Relaxed surfaces of WRu (P4/mmm)

Miller indices refer to the conventional cell with roughly a = 2.8 Å, c = 3.8 Å. A slab's termination, or an adsorbate's site, needn't be the most stable one. Unless it was free, the lattice is the bulk crystal's, which may come from another functional.

A (101) slab (7 Ru and 7 W atoms), relaxed in r2SCAN:
14
Lattice="2.781 0 0 0 4.7155 0 0 0 28.2153" pbc="T T F"
Ru 1.39 2.344 7.404
W 0 0.009 7.504
Ru 1.39 0.722 9.606
W 0 3.059 9.575
W 0 1.551 11.841
Ru 1.39 3.873 11.883
Ru 1.39 2.153 14.108
W 0 4.511 14.108
Ru 1.39 0.433 16.332
W 0 2.754 16.374
W 0 1.247 18.641
Ru 1.39 3.584 18.61
W 0 4.297 20.711
Ru 1.39 1.962 20.811

A (100) slab (12 Ru and 12 W atoms), relaxed in r2SCAN:
24
Lattice="2.781 0 0 0 7.6163 0 0 0 31.426" pbc="T T F"
Ru 1.39 5.712 7.557
W 0 3.893 8.871
W 0 7.531 8.871
Ru 1.39 1.904 10.028
Ru 1.39 5.712 10.181
W 0 0.041 11.551
W 0 3.767 11.551
Ru 1.39 1.904 12.909
Ru 1.39 5.712 12.927
W 0 3.825 14.3
W 0 7.599 14.3
Ru 1.39 1.904 15.693
Ru 1.39 5.712 15.733
W 0 0.017 17.126
W 0 3.791 17.126
Ru 1.39 1.904 18.499
Ru 1.39 5.712 18.517
W 0 3.849 19.875
W 0 7.575 19.875
Ru 1.39 1.904 21.245
Ru 1.39 5.712 21.398
W 0 0.085 22.555
W 0 3.723 22.555
Ru 1.39 1.904 23.869

A (112) slab (11 Ru and 11 W atoms), relaxed in r2SCAN:
22
Lattice="3.9329 0 0 0 5.4745 0 0 0 28.4191" pbc="T T F"
Ru 0 2.801 7.466
W 0 0.059 7.635
Ru 1.966 1.21 8.606
W 1.966 3.905 8.746
W 0 2.633 10.079
Ru 0 5.354 10.08
W 1.966 1.237 11.457
Ru 1.966 3.979 11.471
Ru 0 2.53 12.831
W 0 5.267 12.884
Ru 1.966 1.148 14.21
W 1.966 3.885 14.21
W 0 2.504 15.535
Ru 0 5.241 15.588
Ru 1.966 3.792 16.948
W 1.966 1.059 16.962
Ru 0 2.417 18.339
W 0 5.137 18.34
W 1.966 3.866 19.674
Ru 1.966 1.086 19.813
W 0 2.237 20.784
Ru 0 4.969 20.953

A (201) slab (24 Ru and 24 W atoms), relaxed in r2SCAN:
48
Lattice="2.781 0 0 0 16.2163 0 0 0 30.4138" pbc="T T F"
Ru 1.39 1.237 7.464
W 0 7.113 8.244
W 0 15.341 8.25
Ru 1.39 4.893 8.669
Ru 1.39 13.054 8.769
W 0 2.678 9.097
W 0 10.823 9.449
Ru 1.39 8.543 9.871
Ru 1.39 0.526 10.012
W 0 6.158 10.608
W 0 14.368 10.655
Ru 1.39 3.8 11.165
Ru 1.39 12.082 11.294
W 0 9.798 11.943
W 0 1.658 12.051
Ru 1.39 7.522 12.533
Ru 1.39 15.647 12.657
W 0 5.196 13.187
W 0 13.395 13.272
Ru 1.39 2.953 13.905
Ru 1.39 11.138 13.911
W 0 8.86 14.462
W 0 0.662 14.642
Ru 1.39 6.604 15.162
Ru 1.39 14.621 15.252
W 0 4.347 15.772
W 0 12.365 15.952
Ru 1.39 2.056 16.509
Ru 1.39 10.087 16.503
W 0 7.83 17.142
W 0 16.029 17.227
Ru 1.39 5.578 17.757
Ru 1.39 13.703 17.881
W 0 3.35 18.363
W 0 11.427 18.471
Ru 1.39 9.143 19.12
Ru 1.39 1.208 19.249
W 0 6.857 19.759
W 0 15.067 19.806
Ru 1.39 4.482 20.401
Ru 1.39 12.682 20.543
W 0 10.402 20.965
W 0 2.331 21.317
Ru 1.39 8.171 21.645
Ru 1.39 0.115 21.745
W 0 5.884 22.164
W 0 14.112 22.17
Ru 1.39 3.771 22.95
